Relaxed structures: Fm-3m Pd(100) on Fd-3m ZnAl2O4(100)

4 cells of Pd(100) on 1 of ZnAl2O4(100), with [01-1] along [011]; the film is strained by +3.4% and +3.4% in the plane and −5.4% along its normal. The learned potential PET-MAD placed the film on the substrate, for up to three pairs of terminations. DFT then relaxed up to 6 Å on each side of the interface, with the rest of the substrate held and the rest of the film rigid, and the same atoms of each slab alone.

The interface (Al18O36Pd24Zn9), relaxed in r2SCAN+rVV10:
87
Lattice="5.7 0 0 0 5.7 0 0 0 43.2" pbc="T T F"
O 1.222 3.282 7
O 4.199 5.044 7.492
Al 5.586 4.091 7.581
Zn 2.373 2.898 8.388
Al 4.188 5.674 9.214
O 5.65 1.139 9.294
O 2.756 1.27 9.421
O 0.074 4.367 9.355
Al 1.321 0.015 9.641
O 2.735 4.435 9.581
Zn 5.686 2.701 10.423
O 4.08 0.008 11.284
O 1.575 0.033 11.429
Al 2.866 1.433 11.446
Al 2.852 4.278 11.447
O 4.114 2.848 11.546
O 1.579 2.838 11.554
Zn 5.621 0 12.461
O 2.85 1.587 13.345
O 2.85 4.113 13.345
Al 1.425 2.85 13.46
Al 4.275 2.85 13.46
O 0 1.587 13.574
O 0 4.113 13.574
Zn 2.85 0 14.467
O 1.263 2.85 15.36
O 4.437 2.85 15.36
Al 0 1.425 15.475
Al 0 4.275 15.475
O 1.263 0 15.589
O 4.437 0 15.589
Zn 2.85 2.85 16.483
O 0 1.263 17.376
O 0 4.437 17.376
Al 1.425 0 17.49
Al 4.275 0 17.49
O 2.85 1.263 17.605
O 2.85 4.437 17.605
Zn 0 2.85 18.498
O 1.587 0 19.391
O 4.113 0 19.391
Al 2.85 1.425 19.506
Al 2.85 4.275 19.506
O 1.587 2.85 19.62
O 4.113 2.85 19.62
Zn 0.002 5.642 20.508
O 2.855 1.583 21.401
O 2.853 4.113 21.419
Al 1.441 2.849 21.538
Al 4.267 2.85 21.516
O 0.007 1.583 21.565
O 0.007 4.074 21.663
Zn 2.951 0.012 22.53
Al 5.68 1.344 23.37
O 1.272 2.759 23.469
O 4.414 2.776 23.475
Al 5.638 4.212 23.606
O 1.297 5.688 23.619
O 4.542 5.675 23.562
Zn 2.873 2.771 24.797
Al 1.706 5.401 25.326
O 0.234 4.321 25.441
O 2.867 0.997 25.601
Pd 4.376 3.924 26.875
Pd 4.44 1.107 27.021
Pd 1.637 3.772 27.048
Pd 1.435 1.167 27.222
Pd 3.034 2.566 28.915
Pd 0.089 5.318 28.914
Pd 2.986 5.348 28.895
Pd 0.057 2.506 28.959
Pd 1.54 1.087 30.729
Pd 1.548 3.937 30.739
Pd 4.372 1.081 30.764
Pd 4.386 3.956 30.78
Pd 0.112 2.516 32.571
Pd 2.962 2.516 32.571
Pd 0.112 5.366 32.571
Pd 2.962 5.366 32.571
Pd 1.537 1.091 34.393
Pd 4.387 1.091 34.393
Pd 1.537 3.942 34.393
Pd 4.387 3.942 34.393
Pd 0.113 2.517 36.207
Pd 2.963 2.517 36.207
Pd 0.113 5.367 36.207
Pd 2.963 5.367 36.207

The strained slab of Fm-3m Pd(100) alone (Pd24), relaxed in r2SCAN+rVV10:
24
Lattice="5.7 0 0 0 5.7 0 0 0 22.4" pbc="T T F"
Pd 1.557 1.085 6.651
Pd 4.409 1.086 6.651
Pd 1.558 3.935 6.651
Pd 4.408 3.936 6.652
Pd 0.131 2.509 8.466
Pd 2.98 2.509 8.465
Pd 0.131 5.359 8.465
Pd 2.981 5.359 8.464
Pd 1.555 1.083 10.288
Pd 4.404 1.083 10.288
Pd 1.556 3.933 10.288
Pd 4.405 3.933 10.288
Pd 0.13 2.507 12.114
Pd 2.98 2.507 12.114
Pd 0.13 5.357 12.114
Pd 2.98 5.357 12.114
Pd 1.555 1.083 13.936
Pd 4.405 1.083 13.936
Pd 1.555 3.933 13.936
Pd 4.405 3.933 13.936
Pd 0.132 2.508 15.749
Pd 2.982 2.508 15.749
Pd 0.132 5.358 15.749
Pd 2.982 5.358 15.749

The interface (Al18O36Pd24Zn9), relaxed in r2SCAN+rVV10:
87
Lattice="5.7 0 0 0 5.7 0 0 0 43.2" pbc="T T F"
O 1.256 3.025 6.855
O 4.094 4.468 7.364
Al 5.627 3.745 7.53
Zn 2.728 3.066 7.996
O 5.605 1.133 9.033
Al 4.187 5.598 9.092
O 2.794 1.261 9.176
O 0.087 4.39 9.189
Al 1.339 0.063 9.403
O 2.712 4.457 9.42
Zn 5.699 2.673 10.239
O 4.083 0.008 11.096
O 1.557 0.072 11.207
Al 2.865 1.448 11.221
O 4.112 2.855 11.348
Al 2.824 4.29 11.258
O 1.567 2.847 11.366
Zn 5.629 0.003 12.267
O 2.85 1.587 13.148
O 2.85 4.113 13.148
Al 1.425 2.85 13.262
Al 4.275 2.85 13.262
O 0 1.587 13.377
O 0 4.113 13.377
Zn 2.85 0 14.27
O 1.263 2.85 15.163
O 4.437 2.85 15.163
Al 0 1.425 15.278
Al 0 4.275 15.278
O 1.263 0 15.392
O 4.437 0 15.392
Zn 2.85 2.85 16.285
O 0 1.263 17.178
O 0 4.437 17.178
Al 1.425 0 17.293
Al 4.275 0 17.293
O 2.85 1.263 17.407
O 2.85 4.437 17.407
Zn 0 2.85 18.301
O 1.587 0 19.194
O 4.113 0 19.194
Al 2.85 1.425 19.308
Al 2.85 4.275 19.308
O 1.587 2.85 19.423
O 4.113 2.85 19.423
Zn 5.698 0.005 20.294
O 2.85 1.578 21.232
O 2.849 4.127 21.23
Al 1.444 2.844 21.324
Al 4.271 2.86 21.314
O 0.016 1.597 21.399
O 0.038 4.103 21.381
Zn 2.866 0.008 22.437
Al 5.639 1.396 23.25
O 4.458 2.873 23.229
Al 5.696 4.302 23.228
O 1.221 2.849 23.257
O 4.555 5.664 23.293
O 1.233 0.027 23.645
Zn 2.871 2.86 24.418
O 3.231 1.207 25.212
Al 1.892 0.139 25.411
O 2.404 4.195 25.645
Pd 0.751 4.106 27.098
Pd 0.784 1.304 27.193
Pd 3.814 1.387 27.198
Pd 3.798 4.158 27.231
Pd 2.258 2.751 29.038
Pd 2.269 5.594 29.017
Pd 5.109 2.762 29.091
Pd 5.128 5.578 29.065
Pd 0.852 1.32 30.872
Pd 3.688 1.323 30.882
Pd 0.848 4.177 30.893
Pd 3.676 4.187 30.889
Pd 2.269 2.754 32.701
Pd 5.119 2.754 32.701
Pd 2.269 5.604 32.701
Pd 5.119 5.604 32.701
Pd 0.844 1.33 34.523
Pd 3.694 1.33 34.523
Pd 0.844 4.18 34.523
Pd 3.694 4.18 34.523
Pd 2.271 2.756 36.336
Pd 5.121 2.756 36.336
Pd 2.271 5.606 36.336
Pd 5.121 5.606 36.336
